Relaxed structures from a DFT study of the reaction H(g) + H* → H2(g) (abstraction by a radical) at a surface Si atom on H-covered 4H-SiC(0001)

They can include metastable forms and reference structures, such as a clean host or a free molecule. Learned potentials proposed many of the starting structures, and made any amorphous part.

A slab (C48H24Si48), relaxed in r2SCAN+rVV10 with the first 36 atoms held:
120
Lattice="10.6518 0 0 -5.3259 9.2247 0 0 0 25" pbc="T T F"
H 1.775 0 6
H 7.101 0 6
H -0.888 1.538 6
H 4.438 1.538 6
H 1.775 3.075 6
H 7.101 3.075 6
H -0.888 4.612 6
H 4.438 4.612 6
H -3.551 6.15 6
H 1.775 6.15 6
H -0.888 7.687 6
H 4.438 7.687 6
C 1.775 0 7.08
C 7.101 0 7.08
C -0.888 1.538 7.08
C 4.438 1.538 7.08
C 1.775 3.075 7.08
C 7.101 3.075 7.08
C -0.888 4.612 7.08
C 4.438 4.612 7.08
C -3.551 6.15 7.08
C 1.775 6.15 7.08
C -0.888 7.687 7.08
C 4.438 7.687 7.08
Si 3.551 0 7.707
Si 8.877 0 7.707
Si 0.888 1.538 7.707
Si 6.213 1.538 7.707
Si -1.775 3.075 7.707
Si 3.551 3.075 7.707
Si 0.888 4.612 7.707
Si 6.213 4.612 7.707
Si -1.775 6.15 7.707
Si 3.551 6.15 7.707
Si -4.438 7.687 7.707
Si 0.888 7.687 7.707
C 3.55 0 9.589
C 8.876 0 9.589
C 0.888 1.538 9.589
C 6.213 1.538 9.589
C -1.775 3.075 9.589
C 3.551 3.075 9.589
C 0.887 4.612 9.589
C 6.213 4.612 9.589
C -1.775 6.15 9.589
C 3.551 6.15 9.589
C -4.438 7.687 9.589
C 0.888 7.687 9.589
Si 0 0 10.223
Si 5.326 0 10.223
Si 2.663 1.538 10.222
Si 7.989 1.538 10.223
Si 0 3.075 10.223
Si 5.326 3.075 10.223
Si -2.663 4.612 10.223
Si 2.663 4.612 10.222
Si 0 6.15 10.223
Si 5.326 6.15 10.223
Si -2.663 7.687 10.223
Si 2.663 7.687 10.223
C 0 0 12.112
C 5.326 0 12.113
C 2.663 1.538 12.112
C 7.989 1.538 12.112
C 0 3.075 12.112
C 5.326 3.075 12.112
C -2.663 4.613 12.113
C 2.663 4.612 12.112
C 5.326 6.15 12.113
C 0 6.15 12.113
C -2.663 7.688 12.112
C 2.663 7.687 12.113
Si 3.55 0 12.74
Si 8.876 0 12.74
Si 0.888 1.538 12.74
Si 6.213 1.538 12.74
Si -1.775 3.075 12.74
Si 3.551 3.075 12.74
Si 0.888 4.613 12.74
Si 6.213 4.613 12.74
Si 3.55 6.15 12.74
Si -1.775 6.15 12.74
Si -4.438 7.688 12.74
Si 0.888 7.688 12.74
C 3.551 0 14.625
C 8.876 0 14.625
C 0.888 1.538 14.625
C 6.213 1.538 14.625
C -1.775 3.075 14.625
C 3.55 3.075 14.625
C 0.888 4.613 14.625
C 6.214 4.612 14.625
C -1.775 6.15 14.625
C 3.55 6.15 14.625
C -4.438 7.687 14.625
C 0.887 7.688 14.625
Si 1.775 0 15.243
Si 7.101 0 15.244
Si -0.888 1.538 15.243
Si 4.438 1.538 15.243
Si 1.775 3.075 15.243
Si 7.101 3.075 15.243
Si -0.888 4.612 15.243
Si 4.438 4.613 15.243
Si -3.551 6.15 15.243
Si 1.775 6.15 15.243
Si -0.888 7.688 15.244
Si 4.438 7.687 15.243
H 1.774 0 16.734
H 7.102 0.001 16.735
H -0.887 1.538 16.734
H 4.439 1.538 16.734
H 1.775 3.075 16.734
H 7.102 3.075 16.734
H -0.888 4.613 16.734
H 4.438 4.613 16.735
H 1.776 6.15 16.735
H -3.551 6.151 16.734
H -0.888 7.688 16.735
H 4.438 7.687 16.734

A slab (C48H23Si48, net moment 1 μB), relaxed in r2SCAN+rVV10 with the first 36 atoms held:
119
Lattice="10.6518 0 0 -5.3259 9.2247 0 0 0 25" pbc="T T F"
H 1.775 0 6
H 7.101 0 6
H -0.888 1.538 6
H 4.438 1.538 6
H 1.775 3.075 6
H 7.101 3.075 6
H -0.888 4.612 6
H 4.438 4.612 6
H -3.551 6.15 6
H 1.775 6.15 6
H -0.888 7.687 6
H 4.438 7.687 6
C 1.775 0 7.08
C 7.101 0 7.08
C -0.888 1.538 7.08
C 4.438 1.538 7.08
C 1.775 3.075 7.08
C 7.101 3.075 7.08
C -0.888 4.612 7.08
C 4.438 4.612 7.08
C -3.551 6.15 7.08
C 1.775 6.15 7.08
C -0.888 7.687 7.08
C 4.438 7.687 7.08
Si 3.551 0 7.707
Si 8.877 0 7.707
Si 0.888 1.538 7.707
Si 6.213 1.538 7.707
Si -1.775 3.075 7.707
Si 3.551 3.075 7.707
Si 0.888 4.612 7.707
Si 6.213 4.612 7.707
Si -1.775 6.15 7.707
Si 3.551 6.15 7.707
Si -4.438 7.687 7.707
Si 0.888 7.687 7.707
C 3.551 0 9.589
C 8.876 0 9.588
C 0.888 1.537 9.589
C 6.214 1.537 9.588
C -1.775 3.075 9.589
C 3.551 3.075 9.589
C 0.888 4.612 9.589
C 6.214 4.613 9.588
C -1.776 6.15 9.588
C 3.551 6.15 9.589
C -4.438 7.687 9.589
C 0.888 7.688 9.588
Si 0 -0.001 10.222
Si 5.326 0 10.223
Si 2.663 1.537 10.223
Si 7.989 1.537 10.223
Si 0 3.075 10.223
Si 5.327 3.075 10.222
Si -2.663 4.612 10.223
Si 2.663 4.612 10.223
Si 5.326 6.15 10.223
Si 0 6.15 10.222
Si -2.663 7.687 10.223
Si 2.663 7.687 10.223
C 5.326 0 12.113
C 2.663 1.537 12.114
C 7.989 1.537 12.113
C 0 3.075 12.114
C 5.327 3.075 12.111
C -2.663 4.612 12.113
C 2.663 4.612 12.114
C 5.326 6.15 12.113
C -0.001 6.151 12.111
C -2.663 7.688 12.113
C 2.663 7.687 12.113
C 5.325 9.223 12.111
Si 3.551 0 12.742
Si 8.876 0 12.74
Si 0.887 1.537 12.738
Si 6.214 1.537 12.74
Si -1.776 3.075 12.742
Si 3.551 3.075 12.738
Si 0.887 4.613 12.738
Si 6.214 4.612 12.74
Si -1.775 6.15 12.74
Si 3.551 6.15 12.742
Si -4.438 7.687 12.74
Si 0.888 7.687 12.74
C 3.55 0 14.627
C 8.876 0 14.625
C 0.883 1.53 14.626
C 6.214 1.537 14.625
C -1.775 3.075 14.627
C 3.559 3.075 14.626
C 0.883 4.62 14.626
C 6.214 4.612 14.625
C 3.55 6.149 14.627
C -1.776 6.15 14.625
C -4.438 7.687 14.625
C 0.888 7.688 14.625
Si 7.101 0 15.243
Si 4.441 1.536 15.248
Si 9.761 1.536 15.247
Si 1.775 3.075 15.219
Si 7.101 3.075 15.244
Si -0.891 4.613 15.248
Si 4.441 4.614 15.248
Si -3.551 6.15 15.243
Si 1.776 6.153 15.247
Si -0.887 7.687 15.244
Si 4.438 7.688 15.244
Si -3.55 9.222 15.248
H 7.101 0 16.734
H 4.442 1.536 16.738
H 9.761 1.535 16.738
H 7.1 3.075 16.735
H -0.891 4.615 16.738
H 4.442 4.614 16.738
H -3.551 6.15 16.734
H 1.775 6.154 16.738
H -0.887 7.686 16.735
H 4.439 7.689 16.735
H -3.551 9.221 16.738
